Relaxed structures: P21/m MoTe2(001) on Pnma MoGe2(001)

1 cell of MoTe2(001) on 1 of MoGe2(001), with [010] along [010]; the film is strained by +0.1% and −1.3% in the plane and +1.2% along its normal. The learned potential PET-MAD placed the film on the substrate, for up to three pairs of terminations. DFT then relaxed up to 6 Å on each side of the interface, with the rest of the substrate held and the rest of the film rigid, and the same atoms of each slab alone.

The strained slab of P21/m MoTe2(001) alone (4 Mo and 8 Te atoms), relaxed in r2SCAN+rVV10:
12
Lattice="3.4513 0 0 0 6.3339 0 0 0 25.6" pbc="T T F"
Te 2.591 2.29 7.183
Te 0.865 5.416 7.764
Mo 0.866 2.945 9.134
Mo 2.592 0.649 9.338
Te 2.593 4.51 10.697
Te 0.866 1.321 11.292
Te 0.871 5.032 14.236
Te 2.59 1.891 14.836
Mo 2.595 4.364 16.198
Mo 0.872 0.316 16.399
Te 0.871 2.785 17.785
Te 2.597 5.972 18.357

The interface (12 Ge, 10 Mo and 8 Te atoms), relaxed in r2SCAN+rVV10:
30
Lattice="3.4513 0 0 0 6.3339 0 0 0 40.32" pbc="T T F"
Ge 0.87 5.465 7.354
Ge 2.597 0.849 8.108
Ge 0.864 2.874 9.144
Mo 2.59 4.802 9.366
Mo 2.59 1.595 10.655
Ge 0.866 5.929 10.986
Ge 2.59 4.038 11.804
Ge 0.864 2.313 12.497
Ge 2.588 0.401 13.279
Mo 0.863 4.752 13.62
Mo 0.863 1.593 14.934
Ge 2.589 3.576 15.364
Ge 0.864 5.491 16.097
Ge 2.589 0.919 16.742
Ge 0.864 2.798 17.781
Mo 2.59 4.813 17.933
Mo 2.59 1.424 19.173
Ge 0.864 5.912 19.556
Te 2.593 2.244 21.698
Te 0.868 5.337 22.343
Mo 0.868 2.895 23.662
Mo 2.594 0.577 23.839
Te 2.593 4.435 25.231
Te 0.868 1.246 25.8
Te 0.862 4.905 28.885
Te 2.594 1.756 29.484
Mo 2.59 4.228 30.841
Mo 0.871 0.182 31.042
Te 0.871 2.656 32.434
Te 2.599 5.841 32.999

The strained slab of P21/m MoTe2(001) alone (4 Mo and 8 Te atoms), relaxed in r2SCAN+rVV10:
12
Lattice="3.4513 0 0 0 6.3339 0 0 0 25.6" pbc="T T F"
Te 2.596 3.373 7.188
Te 0.87 0.153 7.768
Mo 0.871 4.02 9.143
Mo 2.597 1.724 9.336
Te 2.597 5.591 10.702
Te 0.871 2.369 11.295
Te 0.869 5.034 14.249
Te 2.601 1.884 14.848
Mo 2.597 4.357 16.205
Mo 0.878 0.31 16.406
Te 0.878 2.785 17.797
Te 2.606 5.97 18.363

The interface (12 Ge, 10 Mo and 8 Te atoms), relaxed in r2SCAN+rVV10:
30
Lattice="3.4513 0 0 0 6.3339 0 0 0 38.4" pbc="T T F"
Ge 0.866 2.786 6.643
Mo 2.59 4.567 6.813
Ge 0.866 6.027 8.003
Mo 2.588 1.639 8.167
Ge 2.59 4.159 9.268
Ge 0.863 2.371 9.989
Ge 2.588 0.433 10.708
Mo 0.862 4.759 11.153
Mo 0.863 1.585 12.463
Ge 2.588 3.568 12.804
Ge 0.87 5.471 13.598
Ge 2.594 0.849 14.255
Ge 0.872 2.763 15.005
Mo 2.604 4.726 15.453
Mo 2.599 1.692 16.696
Ge 0.879 6.097 16.837
Ge 2.599 4.058 17.998
Ge 0.875 2.217 18.571
Te 2.735 5.875 20.595
Te 1.004 2.686 21.274
Mo 1.009 5.189 22.539
Mo 2.739 1.106 22.773
Te 2.738 3.606 24.112
Te 1.013 0.435 24.733
Te 1.026 3.211 27.756
Te 2.744 0.018 28.357
Mo 2.749 3.879 29.719
Mo 1.026 1.594 29.919
Te 1.025 5.458 31.305
Te 2.751 2.271 31.877
